Relaxed structures: In0.25Ga0.75As/In0.6875Ga0.3125As0.25P0.75 on In0.25Ga0.75As(001)

Each layer is strained to the substrate's lattice, and an alloy is one quasirandom cell.

Bulk In0.6875Ga0.3125As0.25P0.75, strained in its (001) plane (4 As, 5 Ga, 11 In and 12 P atoms), relaxed in r2SCAN+rVV10:
32
Lattice="8.1459 0 0 0 8.1459 0 0 0 11.6633" pbc="T T T"
In 4.121 4.102 0.689
In 8.105 4.111 0.692
In 4.111 8.111 0.688
In 8.109 8.106 0.691
P 6.106 0.013 2.231
P 6.1 4.064 2.206
As 2.059 4.169 2.264
As 2.044 8.048 2.296
In 6.09 2.061 3.723
In 6.051 6.093 3.679
In 2.061 2.054 3.807
Ga 2.107 6.09 3.762
As 0.076 6.011 5.115
P 8.113 2.149 5.235
P 4.009 6.1 5.205
P 4.114 2.038 5.319
Ga 4.121 8.109 6.548
In 8.091 0.007 6.574
Ga 4.078 4.102 6.576
Ga 8.136 4.076 6.601
As 2.137 0.007 7.942
P 2.039 4.07 7.855
P 6.101 4.174 7.918
P 6.001 8.04 8
In 2.054 2.101 9.441
In 6.084 2.054 9.379
In 2.046 6.049 9.43
Ga 6.085 6.088 9.364
P 4.189 6.09 10.8
P 8.02 6.104 10.772
P 4.081 2.047 10.919
P 8.133 2.04 10.892

A superlattice of the two layers (31 As, 23 Ga, 25 In and 17 P atoms), relaxed in r2SCAN:
96
Lattice="8.1459 0 0 0 8.1459 0 0 0 34.7789" pbc="T T T"
Ga 4.089 4.078 0.744
Ga 4.094 8.136 0.748
In 8.111 0.027 0.783
Ga 8.111 4.043 0.767
As 2.033 4.061 2.066
As 2.138 0.008 2.155
As 6.093 4.075 2.21
As 6.001 8.144 2.294
Ga 6.085 6.092 3.638
In 2.057 2.059 3.694
Ga 6.074 2.053 3.663
In 2.046 6.084 3.671
As 8.04 2.034 5.141
As 4.181 6.096 5.141
As 8.027 6.108 5.112
As 4.169 2.045 5.19
Ga 4.125 4.091 6.519
Ga 8.086 4.087 6.506
Ga 4.127 8.122 6.526
Ga 8.088 8.127 6.51
As 2.043 4.159 7.803
As 2.033 8.053 7.829
As 6.096 4.074 7.946
As 6.112 8.144 7.972
In 2.061 2.048 9.317
Ga 6.096 2.052 9.328
Ga 2.058 6.089 9.299
Ga 6.101 6.093 9.325
As 8.046 2.13 10.745
As 8.143 6.019 10.655
As 4.093 6.108 10.738
As 4.184 2.034 10.827
Ga 4.126 4.091 12.169
Ga 8.093 4.098 12.16
Ga 4.142 8.125 12.172
In 8.098 8.123 12.168
As 2.033 4.078 13.44
As 2.141 8.144 13.522
As 6.112 4.094 13.65
As 6.028 8.133 13.734
In 2.046 2.058 15.058
Ga 6.102 2.056 15.081
In 2.054 6.091 15.068
Ga 6.096 6.096 15.095
As 4.16 2.044 16.544
As 8.064 2.034 16.545
As 8.057 6.116 16.531
As 4.168 6.104 16.558
In 4.123 0.003 18.147
In 4.12 4.07 18.129
In 8.114 4.087 18.143
In 8.105 8.135 18.16
P 6.101 4.06 19.638
P 6.107 0.025 19.689
As 2.065 4.147 19.701
As 2.051 8.073 19.734
In 6.051 6.089 21.103
In 6.09 2.072 21.164
Ga 2.112 6.092 21.172
In 2.064 2.055 21.256
As 0.081 6.009 22.518
P 4.007 6.099 22.615
P 4.117 2.042 22.746
P 8.113 2.151 22.661
In 8.092 0.002 23.975
Ga 4.078 4.105 23.983
Ga 8.139 4.08 24.005
Ga 4.122 8.108 23.951
P 2.039 4.074 25.247
As 2.138 0.006 25.333
P 6.103 4.177 25.308
P 6.002 8.041 25.39
Ga 6.085 6.089 26.739
In 2.051 2.103 26.817
In 6.084 2.056 26.757
In 2.044 6.05 26.81
P 8.018 6.102 28.134
P 4.19 6.087 28.161
P 4.079 2.048 28.285
P 8.133 2.042 28.26
In 4.121 4.105 29.707
In 8.102 4.115 29.712
In 4.104 8.106 29.696
In 8.112 8.102 29.701
P 6.103 0.008 31.217
P 6.098 4.07 31.216
As 2.057 4.186 31.268
As 2.042 8.034 31.297
In 6.086 2.048 32.698
In 6.049 6.105 32.673
In 2.057 2.053 32.765
Ga 2.103 6.092 32.781
As 0.059 6.018 34.119
P 8.115 2.133 34.183
P 4.019 6.109 34.205
P 4.101 2.032 34.267
